Relaxed crystal structures

TlYTe2 (R3m), relaxed in r2SCAN+rVV10:
{"group": "R3m", "cell": {"a": 4.385, "c": 24.812}, "sites": [["Tl", "3a", 0, 0, 0.168], ["Y", "3a", 0, 0, -0.0005], ["Te", "3a", 0, 0, 0.4042], ["Te", "3a", 0, 0, 0.5954]]}

TlScTe2 (I4/mcm), relaxed in r2SCAN+rVV10:
{"group": "I4/mcm", "cell": {"a": 8.518, "c": 7.365}, "sites": [["Tl", "4a", 0, 0, 0.25], ["Sc", "4b", 0, 0.5, 0.25], ["Te", "8h", 0.1756, 0.6756, 0]]}

TlAcTe2 (R3m), relaxed in r2SCAN+rVV10:
{"group": "R3m", "cell": {"a": 4.75, "c": 24.754}, "sites": [["Tl", "3a", 0, 0, 0.1685], ["Ac", "3a", 0, 0, -0.0014], ["Te", "3a", 0, 0, 0.4072], ["Te", "3a", 0, 0, 0.588]]}

TlScS2 (P63/mmc), relaxed in r2SCAN+rVV10:
{"group": "P6_3/mmc", "cell": {"a": 3.745, "c": 15.179}, "sites": [["Tl", "2b", 0, 0, 0.25], ["Sc", "2a", 0, 0, 0], ["S", "4f", "1/3", "2/3", 0.0942]]}

TlScS2 (P-3m1), relaxed in r2SCAN+rVV10:
{"group": "P-3m1", "cell": {"a": 3.753, "c": 7.59}, "sites": [["Tl", "1b", 0, 0, 0.5], ["Sc", "1a", 0, 0, 0], ["S", "2d", "1/3", "2/3", 0.1879]]}

TlScTe2 (P63/mmc), relaxed in r2SCAN+rVV10:
{"group": "P6_3/mmc", "cell": {"a": 4.19, "c": 16.581}, "sites": [["Tl", "2b", 0, 0, 0.25], ["Sc", "2a", 0, 0, 0], ["Te", "4f", "1/3", "2/3", 0.1006]]}

TlScSe2 (P63/mmc), relaxed in r2SCAN+rVV10:
{"group": "P6_3/mmc", "cell": {"a": 3.902, "c": 15.698}, "sites": [["Tl", "2b", 0, 0, 0.25], ["Sc", "2a", 0, 0, 0], ["Se", "4f", "1/3", "2/3", 0.0968]]}

TlScSe2 (P-3m1), relaxed in r2SCAN+rVV10:
{"group": "P-3m1", "cell": {"a": 3.911, "c": 7.838}, "sites": [["Tl", "1b", 0, 0, 0.5], ["Sc", "1a", 0, 0, 0], ["Se", "2d", "1/3", "2/3", 0.1933]]}
